Relaxed structures from a DFT study of interstitial F in amorphous In-Zn oxide (In:Zn = 1:3)

They can include metastable forms and reference structures, such as a clean host or a free molecule. Learned potentials proposed many of the starting structures, and made any amorphous part.

A periodic cell (FIn18O81Zn54, charge -1), relaxed in r2SCAN:
154
Lattice="12.3602 0 0 0 12.3602 0 0 0 12.3602" pbc="T T T"
O 11.127 10.033 0.067
O 5.005 6.984 0.39
Zn 3.525 1.56 0.534
O 1.099 8.076 0.523
Zn 0.668 10.044 0.494
In 1.131 3.706 0.829
O 2.876 4.9 0.762
O 6.803 4.318 0.883
O 6.559 0.867 1.024
O 11.456 3.27 0.967
Zn 11.595 7.024 0.956
O 3.866 11.924 0.985
O 1.55 1.492 1.069
Zn 8.798 3.987 1.057
Zn 1.985 6.51 1.378
Zn 4.023 8.566 1.354
O 8.771 8.664 1.43
O 9.696 5.625 1.478
O 10.289 12.233 1.478
Zn 8.394 0.317 1.553
Zn 6.297 2.653 1.802
Zn 5.966 5.893 1.771
Zn 10.86 1.679 1.889
Zn 10.337 9.949 1.863
Zn 2.146 12.084 1.907
O 4.4 2.302 1.996
O 8.892 2.274 1.982
O 0.289 5.726 2.184
O 1.109 10.541 2.339
Zn 3.628 3.981 2.414
Zn 11.05 4.607 2.432
In 5.414 12.025 2.403
O 11.381 8.282 2.501
In 7.097 9.223 2.483
Zn 9.001 6.962 2.586
O 5.074 9.767 2.557
O 2.862 7.671 2.703
O 7.455 11.335 2.662
Zn 1.017 8.595 2.818
O 1.793 3.659 2.943
O 7.019 7.098 2.886
O 4.81 5.18 3.304
O 11.848 1.672 3.61
Zn 1.423 1.939 3.631
O 2.376 0.286 3.763
O 6.595 2.342 3.831
O 10.108 10.524 3.78
Zn 1.194 5.273 3.888
In 8.605 2.605 4.049
O 10.097 3.967 4.031
Zn 11.034 12.268 4.068
Zn 3.908 6.679 4.195
Zn 1.485 10.883 4.378
O 9.445 7.076 4.534
In 10.831 8.691 4.539
Zn 8.324 11.196 4.473
O 5.179 12.091 4.527
O 9.316 0.736 4.621
Zn 5.632 3.939 4.605
O 7.207 9.351 4.624
O 0.53 8.963 4.751
In 5.104 9.858 4.89
Zn 3.586 0.947 5.088
Zn 11.66 2.994 5.084
In 7.215 7.227 5.098
O 12.17 4.871 5.19
O 7.1 5.085 5.165
Zn 10.325 5.5 5.222
O 2.276 6.171 5.209
O 2.988 9.827 5.178
O 5.103 7.675 5.411
O 0.086 11.863 5.429
Zn 2.005 8.053 5.598
In 6.367 1.112 5.745
O 1.696 2.57 5.734
O 4.618 2.587 5.69
O 7.596 11.712 6.246
Zn 9.495 1.147 6.546
O 7.933 2.466 6.465
O 10.21 9.247 6.51
In 0.852 0.967 6.75
Zn 0.611 5.564 6.744
Zn 11.617 10.609 6.68
O 2.875 0.124 6.753
O 11.297 2.198 6.865
In 3.136 3.623 6.919
In 7.907 4.758 7.001
O 9.943 5.05 7.107
O 5.042 9.944 7.098
O 7.939 7.023 7.183
O 12.048 7.161 7.177
Zn 8.914 10.508 7.25
In 2.973 10.387 7.252
O 4.235 5.352 7.425
Zn 10.103 7.357 7.354
Zn 4.809 7.91 7.368
O 10.275 11.934 7.405
O 2.717 8.083 7.56
O 0.876 10.255 7.669
Zn 6.365 11.159 7.816
O 5.895 0.732 7.878
Zn 10.634 3.552 8.174
O 1.571 4.726 8.151
Zn 0.748 8.322 8.165
Zn 3.996 0.563 8.339
Zn 7.255 2.139 8.492
Zn 2.837 6.283 8.451
O 3.458 2.441 8.655
O 7.008 4.176 8.735
O 7.721 10.015 8.687
O 0.668 0.763 8.88
O 9.312 1.985 8.933
Zn 5.435 5.377 8.89
In 10.874 0.563 9.126
O 5.544 7.387 9.163
O 9.837 7.811 9.239
In 7.665 7.856 9.158
O 3.096 11.286 9.239
In 0.967 11.031 9.642
O 11.212 4.516 9.78
Zn 2.002 1.962 9.859
O 11.183 10.994 9.939
O 0.718 8.854 10.043
Zn 0.904 4.837 10.059
Zn 4.712 2.658 10.197
Zn 10.076 5.995 10.298
O 2.522 6.291 10.369
O 6.654 2.171 10.483
O 5.063 4.525 10.648
In 11.019 8.963 10.586
Zn 7.5 10.617 10.58
O 8.109 6.182 10.715
O 5.705 11.388 10.672
Zn 8.757 1.67 10.854
O 3.584 1.257 11.02
In 7.173 4.321 11.027
O 1.016 3.055 11.073
Zn 5.368 8.175 11.144
O 7.255 8.761 11.147
O 11.146 1.207 11.174
Zn 2.083 8.008 11.178
Zn 11.081 3.292 11.347
In 3.722 11.257 11.297
O 8.506 12.156 11.312
Zn 6.374 0.552 11.532
O 9.053 3.428 11.541
Zn 3.903 5.664 11.674
O 10.513 7.292 11.743
O 3.705 9.133 11.739
O 1.451 11.476 11.662
Zn 0.554 0.931 11.912
F 0.312 5.454 11.916
Zn 10.39 11.77 11.898
Zn 8.573 7.618 12.128

A periodic cell (FIn18O81Zn54, charge -1), relaxed in HSE06:
154
Lattice="12.3602 0 0 0 12.3602 0 0 0 12.3602" pbc="T T T"
O 11.114 10.044 0.055
O 5.004 6.979 0.386
Zn 3.524 1.545 0.54
O 1.095 8.083 0.518
Zn 0.655 10.052 0.493
In 1.135 3.685 0.822
O 2.855 4.896 0.752
O 6.804 4.316 0.875
O 6.552 0.854 1.042
O 11.467 3.266 0.967
Zn 8.79 3.989 1.049
Zn 11.589 7.045 0.96
O 3.87 11.914 0.993
O 1.55 1.49 1.064
Zn 1.958 6.502 1.376
Zn 4.019 8.557 1.351
O 8.751 8.661 1.436
O 9.687 5.625 1.488
O 10.278 12.237 1.47
Zn 8.389 0.32 1.571
Zn 6.293 2.648 1.807
Zn 5.967 5.89 1.776
Zn 10.854 1.682 1.897
Zn 10.32 9.956 1.857
Zn 2.151 12.091 1.917
O 4.4 2.331 1.974
O 8.89 2.279 1.987
O 0.272 5.756 2.202
O 1.114 10.545 2.334
Zn 3.615 3.992 2.403
Zn 11.052 4.611 2.421
In 5.423 11.99 2.395
O 11.368 8.306 2.499
In 7.097 9.207 2.504
Zn 9.004 6.965 2.6
O 5.085 9.754 2.558
O 2.853 7.664 2.692
O 7.453 11.314 2.658
Zn 1.013 8.603 2.812
O 1.778 3.667 2.931
O 7.023 7.093 2.902
O 4.806 5.173 3.307
O 11.844 1.676 3.615
Zn 1.417 1.953 3.647
O 2.372 0.3 3.768
O 6.613 2.356 3.843
O 10.107 10.533 3.786
Zn 1.18 5.27 3.895
In 8.613 2.599 4.044
O 10.084 3.969 4.028
Zn 11.036 12.276 4.094
Zn 3.904 6.674 4.193
Zn 1.485 10.89 4.375
O 9.458 7.09 4.545
In 10.83 8.707 4.529
Zn 8.322 11.198 4.466
O 5.192 12.087 4.513
O 9.32 0.751 4.63
Zn 5.641 3.944 4.615
O 7.189 9.344 4.631
O 0.52 8.969 4.745
In 5.093 9.851 4.886
Zn 3.594 0.932 5.094
Zn 11.631 2.993 5.089
In 7.213 7.231 5.108
O 12.162 4.86 5.194
O 7.087 5.106 5.198
Zn 10.318 5.495 5.226
O 2.265 6.189 5.199
O 2.987 9.833 5.183
O 5.103 7.679 5.409
O 0.096 11.872 5.441
Zn 1.995 8.064 5.598
In 6.371 1.118 5.74
O 4.627 2.577 5.695
O 1.721 2.563 5.751
O 7.608 11.721 6.234
O 7.921 2.463 6.473
O 10.222 9.258 6.497
Zn 9.491 1.149 6.561
Zn 0.613 5.567 6.738
Zn 11.629 10.615 6.688
O 2.871 0.116 6.758
In 0.858 0.974 6.75
O 11.309 2.191 6.867
In 3.15 3.601 6.933
In 7.908 4.772 7.01
O 9.932 5.034 7.104
O 5.026 9.953 7.083
O 7.948 7.031 7.187
O 12.052 7.157 7.199
In 2.969 10.392 7.25
Zn 8.928 10.514 7.259
O 4.231 5.322 7.436
Zn 10.111 7.391 7.362
Zn 4.801 7.927 7.366
O 10.283 11.935 7.414
O 2.719 8.079 7.562
O 0.888 10.252 7.675
Zn 6.374 11.151 7.772
O 5.897 0.721 7.861
O 1.572 4.717 8.146
Zn 10.624 3.547 8.177
Zn 0.761 8.323 8.172
Zn 4.003 0.551 8.334
Zn 2.838 6.266 8.448
Zn 7.25 2.144 8.478
O 3.474 2.429 8.657
O 7.015 4.18 8.731
O 7.713 10.011 8.672
O 0.673 0.755 8.871
O 9.333 1.968 8.919
Zn 5.445 5.381 8.891
In 10.892 0.552 9.125
O 5.556 7.387 9.149
O 9.834 7.832 9.249
In 7.67 7.856 9.157
O 3.097 11.276 9.242
In 0.974 11.027 9.64
O 11.208 4.513 9.785
Zn 2.017 1.953 9.852
O 11.199 10.989 9.927
O 0.714 8.86 10.047
Zn 0.899 4.823 10.056
Zn 4.723 2.655 10.203
Zn 10.076 6.004 10.301
O 2.528 6.293 10.368
O 6.666 2.168 10.476
O 5.079 4.522 10.648
In 11.028 8.969 10.588
Zn 7.48 10.616 10.56
O 8.108 6.175 10.704
O 5.696 11.384 10.711
Zn 8.76 1.674 10.825
O 3.596 1.254 11.021
In 7.178 4.321 11.023
O 1.024 3.036 11.071
Zn 5.371 8.174 11.143
O 7.26 8.755 11.129
O 11.146 1.2 11.164
Zn 2.084 8.011 11.174
Zn 11.078 3.287 11.349
In 3.72 11.255 11.301
O 8.495 12.159 11.293
Zn 6.394 0.552 11.541
O 9.046 3.427 11.537
O 1.454 11.476 11.65
Zn 3.902 5.649 11.674
O 10.512 7.306 11.739
O 3.708 9.137 11.737
Zn 0.56 0.931 11.901
F 0.316 5.436 11.921
Zn 10.371 11.779 11.893
Zn 8.576 7.626 12.12
